Relaxed crystal structures

Ni3Cu (R-3m), relaxed in r2SCAN:
{"group": "R-3m", "cell": {"a": 2.472, "c": 24.301}, "sites": [["Cu", "3a", 0, 0, 0], ["Ni", "3b", 0, 0, 0.5], ["Ni", "6c", 0, 0, 0.2484]]}

Ni3Cu (P4/nmm), relaxed in r2SCAN:
{"group": "P4/nmm", "origin": 2, "cell": {"a": 2.474, "c": 14.032}, "sites": [["Cu", "2c", 0.25, 0.25, 0.0655], ["Ni", "2c", 0.25, 0.25, 0.8063], ["Ni", "2c", 0.25, 0.25, 0.3149], ["Ni", "2c", 0.25, 0.25, 0.5619]]}
